Relaxed structures: monolayer WSi2N4 on Ru(10-11)

The learned potential PET-MAD placed the sheet on the contact. DFT then relaxed the sheet and the contact's outer planes.

The sheet on a slab of the contact (N28Ru40Si14W7), relaxed in r2SCAN+rVV10:
89
Lattice="0 5.0088 0 -10.1215 -2.5044 0 0 0 31.8182" pbc="T T F"
Ru -9.445 -0.006 6.891
Ru -6.915 0.62 6.891
Ru -4.384 1.246 6.891
Ru -1.854 1.872 6.891
Ru -8.764 2.473 7.153
Ru -6.233 3.099 7.153
Ru -3.703 3.725 7.153
Ru -1.172 4.351 7.153
Ru -7.887 -0.781 8.854
Ru -5.356 -0.155 8.854
Ru -2.826 0.471 8.854
Ru -0.296 1.097 8.854
Ru -9.736 1.072 9.165
Ru -7.205 1.698 9.165
Ru -4.675 2.324 9.165
Ru -2.144 2.95 9.165
Ru -8.859 -2.182 10.935
Ru -6.328 -1.556 10.935
Ru -3.798 -0.93 10.935
Ru -1.268 -0.304 10.935
Ru -8.177 0.297 11.254
Ru -5.647 0.924 11.254
Ru -3.117 1.55 11.254
Ru -0.586 2.176 11.254
Ru -9.831 1.426 13.032
Ru -7.301 2.052 13.032
Ru -4.77 2.678 13.032
Ru -2.24 3.304 13.032
Ru -9.149 -1.104 13.338
Ru -6.619 -0.477 13.338
Ru -4.089 0.149 13.338
Ru -1.558 0.775 13.338
Ru -8.281 0.669 14.991
Ru -5.767 1.311 15.019
Ru -0.689 2.517 15.023
Ru -3.235 1.907 15.052
Ru -7.608 -1.842 15.292
Ru -10.099 2.485 15.292
Ru -5.067 -1.202 15.353
Ru -2.495 4.375 15.354
N -8.063 -0.852 17.944
N -5.177 -0.853 17.902
N -3.722 1.666 17.942
N -2.292 4.179 17.908
N -6.619 1.648 17.971
N -9.523 1.67 17.962
N -0.833 1.676 17.953
Si -9.511 -0.006 18.427
Si -6.621 -0.017 18.425
Si -3.735 -0.002 18.406
Si -0.844 0.005 18.422
Si -8.067 2.489 18.431
Si -5.173 2.487 18.418
Si -2.282 2.504 18.415
N -3.734 -0.01 20.143
N -2.283 2.508 20.149
N -9.507 -0.007 20.159
N -6.617 -0.017 20.157
N -0.845 -0.006 20.154
N -8.067 2.495 20.163
N -5.173 2.502 20.153
W -9.514 -1.677 21.408
W -8.065 0.826 21.41
W -5.175 0.828 21.404
W -2.286 0.831 21.401
W -6.62 3.329 21.41
W -3.729 3.334 21.404
W -0.837 3.334 21.406
N -9.514 -0.007 22.658
N -6.618 -0.008 22.659
N -3.729 -0.005 22.654
N -0.841 -0.005 22.655
N -8.068 2.496 22.66
N -5.173 2.496 22.657
N -2.284 2.499 22.654
Si -9.513 -0.007 24.392
Si -6.621 -0.007 24.392
Si -3.729 -0.007 24.388
Si -0.839 -0.007 24.39
Si -8.067 2.498 24.393
Si -5.175 2.497 24.391
Si -2.284 2.498 24.389
N -8.067 -0.841 24.886
N -5.174 -0.842 24.884
N -9.514 1.663 24.885
N -6.621 1.663 24.886
N -3.729 1.662 24.883
N -0.838 1.663 24.884
N -2.284 4.167 24.882

The sheet on a slab of the contact (N28Ru48Si14W7), relaxed in r2SCAN+rVV10:
97
Lattice="0 5.0088 0 -10.1215 -2.5044 0 0 0 33.8979" pbc="T T F"
Ru -8.473 1.394 6.936
Ru -5.943 2.021 6.936
Ru -3.412 2.647 6.936
Ru -0.882 3.273 6.936
Ru -7.791 -1.135 7.205
Ru -5.261 -0.509 7.205
Ru -2.731 0.117 7.205
Ru -0.2 0.744 7.205
Ru -9.445 -0.006 8.906
Ru -6.915 0.62 8.906
Ru -4.384 1.246 8.906
Ru -1.854 1.872 8.906
Ru -8.764 2.473 9.205
Ru -6.233 3.099 9.205
Ru -3.703 3.725 9.205
Ru -1.172 4.351 9.205
Ru -7.887 -0.781 10.985
Ru -5.356 -0.155 10.985
Ru -2.826 0.471 10.985
Ru -0.296 1.097 10.985
Ru -9.736 1.072 11.314
Ru -7.205 1.698 11.314
Ru -4.675 2.324 11.314
Ru -2.144 2.95 11.314
Ru -8.859 -2.182 13.037
Ru -6.328 -1.556 13.037
Ru -3.798 -0.93 13.037
Ru -1.268 -0.304 13.037
Ru -8.177 0.297 13.366
Ru -5.647 0.924 13.366
Ru -3.117 1.55 13.366
Ru -0.586 2.176 13.366
Ru -9.831 1.426 15.15
Ru -7.301 2.052 15.15
Ru -4.77 2.678 15.15
Ru -2.24 3.304 15.15
Ru -9.149 -1.104 15.449
Ru -6.619 -0.477 15.449
Ru -4.089 0.149 15.449
Ru -1.558 0.775 15.449
Ru -8.285 0.67 17.1
Ru -5.772 1.315 17.13
Ru -0.692 2.518 17.138
Ru -3.24 1.912 17.167
Ru -7.614 -1.839 17.405
Ru -10.1 2.486 17.409
Ru -5.074 -1.194 17.472
Ru -2.498 4.381 17.475
N -8.045 -0.83 20.004
N -5.16 -0.832 19.963
N -9.506 1.693 20.022
N -6.599 1.667 20.033
N -3.702 1.688 20
N -0.814 1.7 20.012
N -2.275 4.201 19.968
Si -9.493 0.017 20.486
Si -6.603 0.004 20.487
Si -3.718 0.02 20.465
Si -0.827 0.028 20.48
Si -8.048 2.511 20.488
Si -5.154 2.508 20.475
Si -2.264 2.526 20.474
N -9.488 0.016 22.218
N -6.598 0.004 22.217
N -3.716 0.013 22.201
N -0.826 0.017 22.212
N -8.048 2.517 22.221
N -5.154 2.524 22.211
N -2.264 2.531 22.208
W -9.495 -1.655 23.466
W -8.046 0.848 23.469
W -5.155 0.85 23.463
W -2.267 0.854 23.46
W -6.601 3.351 23.469
W -3.71 3.357 23.463
W -0.818 3.357 23.465
N -9.494 0.015 24.718
N -6.599 0.014 24.718
N -3.71 0.017 24.713
N -0.822 0.018 24.714
N -8.049 2.519 24.719
N -5.153 2.519 24.716
N -2.265 2.522 24.714
Si -3.71 0.016 26.448
Si -0.819 0.016 26.449
Si -2.264 2.52 26.448
Si -9.494 0.016 26.452
Si -6.601 0.016 26.452
Si -8.048 2.52 26.453
Si -5.155 2.52 26.451
N -8.048 -0.819 26.946
N -5.155 -0.819 26.944
N -9.495 1.686 26.945
N -6.601 1.686 26.946
N -3.709 1.685 26.943
N -0.819 1.686 26.944
N -2.264 4.19 26.942
